Relaxed crystal structures

SrSc2SiO6 (P4/nmm), relaxed in r2SCAN:
{"group": "P4/nmm", "origin": 2, "cell": {"a": 5.349, "c": 7.536}, "sites": [["Sr", "2a", 0.75, 0.25, 0], ["Sc", "2b", 0.75, 0.25, 0.5], ["Sc", "2c", 0.25, 0.25, 0.2493], ["Si", "2c", 0.25, 0.25, 0.7371], ["O", "2c", 0.25, 0.25, 0.5086], ["O", "2c", 0.25, 0.25, 0.9738], ["O", "8j", 0.0167, 0.0167, 0.7259]]}

SrSc2SiO6 (Cmc21), relaxed in r2SCAN:
{"group": "Cmc2_1", "cell": {"a": 8.361, "b": 11.454, "c": 5.331}, "sites": [["Sr", "4a", 0, 0.1203, 0.25], ["Sc", "8b", 0.3006, 0.0914, 0.7758], ["Si", "4a", 0, 0.6943, 0.2881], ["O", "8b", 0.1843, -0.0058, 0.0162], ["O", "8b", 0.3409, 0.2676, 0.3672], ["O", "4a", 0, 0.5759, 0.4652], ["O", "4a", 0, 0.6699, -0.0168]]}

SrSc2SiO6 (C2/c), relaxed in r2SCAN:
{"group": "C2/c", "cell": {"a": 20.655, "b": 9.234, "c": 5.442, "beta": 96.54}, "sites": [["Sc", "4e", 0, 0.4126, 0.75], ["Sc", "4e", 0, 0.2362, 0.25], ["Sc", "8f", 0.1206, 0.9105, 0.5655], ["Sr", "8f", 0.1444, 0.3, 0.5992], ["Si", "8f", 0.2658, 0.0879, 0.8199], ["O", "8f", 0.0801, 0.0925, 0.3818], ["O", "8f", 0.0625, 0.2497, 0.9398], ["O", "8f", 0.0474, 0.4068, 0.4379], ["O", "8f", 0.188, 0.0709, 0.7817], ["O", "8f", 0.2973, 0.2439, 0.793], ["O", "8f", 0.2943, 0.0111, 0.0902]]}

SrSc2SiO6 (P-1), relaxed in r2SCAN:
{"group": "P-1", "cell": {"a": 5.602, "b": 5.592, "c": 9.512, "alpha": 83.94, "beta": 101.04, "gamma": 120.01}, "sites": [["Sc", "1a", 0, 0, 0], ["Sc", "1f", 0.5, 0, 0.5], ["Sc", "2i", 0.1377, 0.3118, 0.5028], ["Sr", "2i", 0.7087, 0.3309, 0.1354], ["Si", "2i", 0.3946, 0.663, 0.1917], ["O", "2i", 0.4516, 0.6613, 0.3673], ["O", "2i", 0.151, 0.0148, 0.4045], ["O", "2i", 0.7926, 0.3382, 0.3914], ["O", "2i", 0.2528, 0.359, 0.1218], ["O", "2i", 0.6816, 0.8516, 0.1249], ["O", "2i", 0.1878, 0.7862, 0.1234]]}

SrSc2SiO6 (Pnma), relaxed in r2SCAN:
{"group": "Pnma", "cell": {"a": 10.079, "b": 5.469, "c": 8.689}, "sites": [["Sr", "4c", 0.1383, 0.25, 0.2201], ["Sc", "4c", 0.114, 0.25, 0.8028], ["Sc", "4c", 0.4139, 0.25, 0.9704], ["Si", "4c", 0.3316, 0.25, 0.5241], ["O", "4c", 0.3051, 0.25, 0.7085], ["O", "4c", 0.4903, 0.25, 0.5058], ["O", "8d", 0.0347, 0.0019, 0.6498], ["O", "8d", 0.2351, 0.5057, 0.9473]]}

SrSc2SiO6 (P21/c), relaxed in r2SCAN:
{"group": "P2_1/n", "cell": {"a": 10.383, "b": 9.24, "c": 5.658, "beta": 103.92}, "sites": [["Sr", "4e", 0.0263, 0.3244, 0.2752], ["Sc", "4e", 0.0088, 0.9121, 0.2617], ["Sc", "4e", 0.2803, 0.9123, 0.6539], ["Si", "4e", 0.2787, 0.115, 0.1705], ["O", "4e", 0.1178, 0.0811, 0.1173], ["O", "4e", 0.2982, 0.2906, 0.1881], ["O", "4e", 0.3437, 0.0406, -0.0359], ["O", "4e", 0.3557, 1.0463, 0.4344], ["O", "4e", 0.088, 0.9144, 0.6412], ["O", "4e", 0.4012, 0.759, 0.7945]]}

SrSc2SiO6 (P-1), relaxed in r2SCAN:
{"group": "P-1", "cell": {"a": 7.014, "b": 6.886, "c": 5.71, "alpha": 102.3, "beta": 100.77, "gamma": 85.09}, "sites": [["Sr", "2i", 0.7029, 0.3244, 0.25], ["Sc", "2i", 0.0854, 0.9004, 0.25], ["Sc", "2i", 0.3841, 0.1861, 0.712], ["Si", "2i", 0.1984, 0.3856, 0.215], ["O", "2i", 0.042, 0.2078, 0.1276], ["O", "2i", 0.0972, 0.605, 0.2991], ["O", "2i", 0.3281, 0.3865, 0.004], ["O", "2i", 0.3568, 0.3445, 0.4534], ["O", "2i", 0.1809, -0.0057, 0.6242], ["O", "2i", 0.6472, 0.103, 0.8242]]}

SrSc2SiO6 (C2), relaxed in r2SCAN:
{"group": "C2", "cell": {"a": 10.484, "b": 9.231, "c": 5.693, "beta": 107.06}, "sites": [["Sr", "2a", 0, 0.324, 0], ["Sr", "2b", 0, 0.6845, 0.5], ["Sc", "2a", 0, 0.9134, 0], ["Sc", "2b", 0, 0.0894, 0.5], ["Sc", "4c", 0.2779, 0.8968, 0.4162], ["Si", "4c", 0.2872, 0.0991, 0.9382], ["O", "4c", 0.1241, 0.0845, 0.8878], ["O", "4c", 0.3365, 0.2679, 0.9769], ["O", "4c", 0.3397, 0.027, 0.7212], ["O", "4c", 0.3619, 0.0102, 0.1927], ["O", "4c", 0.0852, 0.9097, 0.3678], ["O", "4c", 0.3757, 0.733, 0.581]]}

SrSc2SiO6 (P-1), relaxed in r2SCAN:
{"group": "P-1", "cell": {"a": 7.116, "b": 7.022, "c": 5.613, "alpha": 105.09, "beta": 101.52, "gamma": 83.98}, "sites": [["Sr", "2i", 0.6899, 0.3239, 0.2409], ["Sc", "2i", 0.0814, 0.8926, 0.251], ["Sc", "2i", 0.3749, 0.1644, 0.6523], ["Si", "2i", 0.2014, 0.3849, 0.197], ["O", "2i", 0.0409, 0.2166, 0.1293], ["O", "2i", 0.109, 0.608, 0.2874], ["O", "2i", 0.3264, 0.3685, 0.9747], ["O", "2i", 0.3612, 0.3556, 0.4421], ["O", "2i", 0.1725, -0.0099, 0.641], ["O", "2i", 0.6378, 0.0703, 0.7496]]}

SrSc2SiO6 (P21/c), relaxed in r2SCAN:
{"group": "P2_1/c", "cell": {"a": 5.443, "b": 10.286, "c": 9.227, "beta": 87.4}, "sites": [["Sr", "4e", 0.2471, 0.0252, 0.3277], ["Sc", "4e", 0.2634, 0.0172, 0.9069], ["Sc", "4e", 0.7219, 0.2687, 0.9036], ["Si", "4e", 0.1599, 0.2813, 0.1095], ["O", "4e", 0.091, 0.1267, 0.083], ["O", "4e", 0.1015, 0.3203, 0.2802], ["O", "4e", 0.9655, 0.3648, 0.0167], ["O", "4e", 0.4305, 0.3269, 0.0447], ["O", "4e", 0.6079, 0.085, 0.9086], ["O", "4e", 0.6571, 0.3973, 0.7575]]}

SrSc2SiO6 (Pnma), relaxed in r2SCAN:
{"group": "Pbnm", "cell": {"a": 5.08, "b": 11.675, "c": 9.058}, "sites": [["Sr", "4c", 0.007, 0.915, 0.25], ["Sc", "8d", 0.9967, 0.6189, 0.4387], ["Si", "4c", 0.4346, 0.7139, 0.25], ["O", "4c", 0.7528, 0.7006, 0.25], ["O", "4c", 0.2556, 0.5959, 0.25], ["O", "8d", 0.32, 0.7775, 0.1017], ["O", "8d", 0.717, 0.9793, 0.065]]}

SrSc2SiO6 (P-1), relaxed in r2SCAN:
{"group": "P-1", "cell": {"a": 7.54, "b": 6.343, "c": 6.388, "alpha": 69.53, "beta": 102.95, "gamma": 89.53}, "sites": [["Sc", "2i", 0.1744, 0.0367, 0.9081], ["Sc", "2i", 0.1556, 0.1021, 0.3763], ["Si", "2i", 0.4529, 0.1722, 0.1876], ["Sr", "2i", 0.2793, 0.5639, 0.5323], ["O", "2i", 0.0104, 0.1888, 0.0528], ["O", "2i", 0.0183, 0.1979, 0.5705], ["O", "2i", 0.3743, 0.2773, 0.9111], ["O", "2i", 0.3739, 0.3137, 0.3263], ["O", "2i", 0.3404, 0.9404, 0.254], ["O", "2i", 0.6742, 0.1196, 0.2741]]}

SrSc2SiO6 (P212121), relaxed in r2SCAN:
{"group": "P2_12_12_1", "cell": {"a": 11.31, "b": 5.332, "c": 8.49}, "sites": [["Sr", "4a", 0.1135, 0.2395, 0.2635], ["Sc", "4a", 0.0972, 0.6984, 0.5243], ["Sc", "4a", 0.0868, 0.718, 0.92], ["Si", "4a", 0.2002, 0.2263, 0.6988], ["O", "4a", 1.0004, -0.0211, 0.4494], ["O", "4a", 0.0273, -0.0222, 0.0601], ["O", "4a", 0.2449, 0.3096, 0.5229], ["O", "4a", 0.3027, 0.2843, 0.8262], ["O", "4a", 0.0827, 0.4051, 0.727], ["O", "4a", 0.1716, 0.9221, 0.7113]]}

SrSc2SiO6 (P-1), relaxed in r2SCAN:
{"group": "P-1", "cell": {"a": 6.769, "b": 8.554, "c": 9.261, "alpha": 90.13, "beta": 96.38, "gamma": 106.36}, "sites": [["Sr", "2i", 0.1409, 0.3443, 0.4327], ["Sr", "2i", 0.198, 0.9835, 0.3196], ["Sc", "2i", 0.0966, 0.8516, 0.9698], ["Sc", "2i", 0.1342, 0.4874, 0.8628], ["Sc", "2i", 0.3653, 0.6708, 0.1891], ["Sc", "2i", 0.3978, 0.3151, 0.0842], ["Si", "2i", 0.2736, 0.0018, 0.6685], ["Si", "2i", 0.3651, 0.6865, 0.5763], ["O", "2i", 0.0842, 0.7322, 0.17], ["O", "2i", 0.0893, 0.8892, 0.7527], ["O", "2i", 0.1381, 0.4208, 0.102], ["O", "2i", 0.1707, 0.5588, 0.6435], ["O", "2i", 0.1794, 0.1211, 0.5685], ["O", "2i", 0.1906, 0.0912, 0.0484], ["O", "2i", 0.3146, 0.8641, 0.5533], ["O", "2i", 0.3215, 0.7147, 0.9568], ["O", "2i", 0.3755, 0.6196, 0.4143], ["O", "2i", 0.4047, 0.4205, 0.8746], ["O", "2i", 0.4244, 0.2807, 0.312], ["O", "2i", 0.4887, 0.0872, 0.766]]}
